Relaxed crystal structures

Li2GeF6 (P42/mnm), relaxed in HSE06:
{"group": "P4_2/mnm", "cell": {"a": 4.597, "c": 8.823}, "sites": [["Li", "4e", 0, 0, 0.3387], ["Ge", "2a", 0, 0, 0], ["F", "4f", 0.2782, 0.2782, 0], ["F", "8j", 0.3113, 0.3113, 0.3508]]}

Li2SiF6 (P42/mnm), relaxed in HSE06:
{"group": "P4_2/mnm", "cell": {"a": 4.504, "c": 8.598}, "sites": [["Li", "4e", 0, 0, 0.3385], ["Si", "2a", 0, 0, 0], ["F", "4f", 0.2666, 0.2666, 0], ["F", "8j", 0.3166, 0.3166, 0.3577]]}

Li2SiF6 (P42/m), relaxed in HSE06:
{"group": "P4_2/m", "cell": {"a": 5.759, "c": 6.14}, "sites": [["Li", "4j", 0.5689, 0.7741, 0], ["Si", "2c", 0, 0.5, 0], ["F", "4i", 0, 0.5, 0.2793], ["F", "4j", 0.282, 0.5942, 0], ["F", "4j", 0.8975, 0.7683, 0]]}

SrBe2F6 (I4/mcm), relaxed in HSE06:
{"group": "I4/mcm", "cell": {"a": 5.872, "c": 12.975}, "sites": [["Sr", "4a", 0, 0, 0.25], ["Be", "8g", 0, 0.5, 0.0866], ["F", "16l", 0.1493, 0.6493, 0.1565], ["F", "8h", 0.3652, 0.8652, 0]]}

BeF2 (I4/mcm), relaxed in HSE06:
{"group": "I4/mcm", "cell": {"a": 6.108, "c": 4.368}, "sites": [["Be", "4b", 0, 0.5, 0.25], ["F", "8h", 0.1296, 0.6296, 0]]}

Li2HfF6 (P-31m), relaxed in HSE06:
{"group": "P-31m", "cell": {"a": 4.985, "c": 4.65}, "sites": [["Li", "2d", "1/3", "2/3", 0.5], ["Hf", "1a", 0, 0, 0], ["F", "6k", 0.3263, 0, 0.255]]}

Li2ThF6 (I4/m), relaxed in HSE06:
{"group": "I4/m", "cell": {"a": 8.085, "c": 8.198}, "sites": [["Li", "8h", 0.2004, 0.1411, 0], ["Th", "4d", 0, 0.5, 0.25], ["F", "8h", 0.4363, 0.1506, 0], ["F", "16i", 0.2456, 0.935, 0.1588]]}

Li2SiF6 (P42/m), relaxed in r2SCAN:
{"group": "P4_2/m", "cell": {"a": 5.727, "c": 6.08}, "sites": [["Li", "4j", 0.5719, 0.7708, 0], ["Si", "2c", 0, 0.5, 0], ["F", "4i", 0, 0.5, 0.2817], ["F", "4j", 0.2858, 0.5897, 0], ["F", "4j", 0.9024, 0.7723, 0]]}
